Relaxed structures from a DFT study of the aqueous equilibrium [Ge(C6H4O2)(OH)3]⁻ + H2O ⇌ [Ge(C6H4O2)(OH)4]²⁻ + H⁺; ligand, in any protonation state: catecholate

They can include metastable forms and fragments. Learned potentials proposed many of the starting structures.

A dissolved species (6 C, 1 Ge, 8 H and 6 O atoms, charge -2, singlet), relaxed in B3LYP-D4 in a continuum of water:
21
pbc="F F F"
Ge 1.779 0.771 0.108
O 0.731 -0.745 0.834
C -0.526 -0.755 0.369
C -1.477 -1.725 0.7
C -2.776 -1.654 0.166
C -3.122 -0.614 -0.7
C -2.174 0.367 -1.041
C -0.88 0.307 -0.515
O 0.081 1.202 -0.784
H -1.195 -2.535 1.379
H -3.512 -2.417 0.432
H -4.131 -0.557 -1.117
H -2.435 1.187 -1.718
O 2.543 2.351 -0.574
O 3.332 0.078 0.939
O 2.233 -0.224 -1.454
O 1.313 1.798 1.643
H 2.938 2.134 -1.429
H 3.419 0.505 1.803
H 3.056 -0.701 -1.274
H 0.802 1.226 2.232

A dissolved species (6 C, 1 Ge, 8 H and 6 O atoms, charge -2, singlet), relaxed in B3LYP-D4 in a continuum of water:
21
pbc="F F F"
Ge 0.915 1.549 -0.551
O 1.31 -0.347 -0.213
C 0.224 -1.027 0.181
C 0.223 -2.391 0.485
C -0.966 -3.023 0.892
C -2.151 -2.29 0.995
C -2.16 -0.916 0.692
C -0.984 -0.278 0.287
O -0.904 1.024 -0.02
H 1.156 -2.956 0.401
H -0.957 -4.091 1.127
H -3.076 -2.779 1.311
H -3.082 -0.333 0.769
O 1.214 2.002 1.277
O 0.594 1.062 -2.367
O 0.291 3.288 -0.96
O 2.75 1.865 -0.882
H 2.144 2.25 1.375
H 0.22 1.831 -2.82
H 0.339 3.815 -0.15
H 2.901 1.746 -1.83

A dissolved species (6 C, 1 Ge, 8 H and 6 O atoms, charge -2, singlet), relaxed in B3LYP-D4 in a continuum of water:
21
pbc="F F F"
Ge 1.731 0.812 0.125
O 0.718 -0.748 0.807
C -0.544 -0.741 0.357
C -1.493 -1.718 0.673
C -2.797 -1.632 0.155
C -3.153 -0.569 -0.679
C -2.208 0.42 -1.003
C -0.909 0.345 -0.494
O 0.049 1.249 -0.755
H -1.205 -2.547 1.326
H -3.531 -2.402 0.409
H -4.167 -0.5 -1.082
H -2.474 1.257 -1.655
O 2.589 2.337 -0.568
O 3.257 0.196 1.06
O 2.194 -0.188 -1.448
O 1.134 1.851 1.608
H 2.974 2.083 -1.419
H 3.022 -0.615 1.534
H 3.006 -0.674 -1.25
H 1.807 1.783 2.3

A dissolved species with 12 outer waters (6 C, 1 Ge, 32 H and 18 O atoms, charge -2, singlet), relaxed in B3LYP-D4 in a continuum of water:
57
pbc="F F F"
Ge -0.55 0.33 -0.666
O -0.065 -1.371 0.138
C -1.144 -2.101 0.481
C -1.07 -3.341 1.117
C -2.25 -4.029 1.446
C -3.496 -3.475 1.139
C -3.577 -2.228 0.497
C -2.409 -1.538 0.163
O -2.392 -0.336 -0.438
H -0.09 -3.761 1.356
H -2.187 -5 1.945
H -4.414 -4.01 1.397
H -4.546 -1.784 0.252
O -0.589 1.021 1.109
O -0.469 -0.556 -2.361
O -1.244 1.897 -1.443
O 1.241 0.896 -0.814
H -0.757 1.983 1.144
H -0.647 0.093 -3.057
H -2.209 1.901 -1.364
H 1.6 0.765 -1.715
O -0.902 3.848 1.709
H -0.014 3.793 2.122
H -0.72 4.15 0.789
O -0.223 4.35 -0.959
H 0.709 4.128 -0.732
H -0.615 3.464 -1.184
O 2.245 3.335 -0.129
H 2.15 3.409 0.844
H 1.881 2.439 -0.348
O 1.714 3.389 2.649
H 2.229 3.78 3.369
H 1.71 2.405 2.805
O -4.033 1.346 0.984
H -3.493 0.794 0.369
H -3.635 1.12 1.846
O 1.5 0.699 2.754
H 2.224 0.394 2.165
H 0.713 0.755 2.141
O 1.684 -2 -2.915
H 0.839 -1.494 -2.719
H 2.009 -2.268 -2.023
O 3.234 -0.074 0.673
H 4.013 0.469 0.485
H 2.502 0.3 0.102
O 2.324 -2.56 -0.267
H 2.899 -1.826 0.032
H 1.42 -2.202 -0.069
O 2.725 0.515 -3.26
H 2.496 -0.446 -3.209
H 3.639 0.571 -2.944
O -2.272 0.167 3.021
H -2.541 -0.732 2.778
H -1.632 0.432 2.302
O 1.18 -4.181 -4.486
H 1.926 -4.234 -5.101
H 1.377 -3.391 -3.921
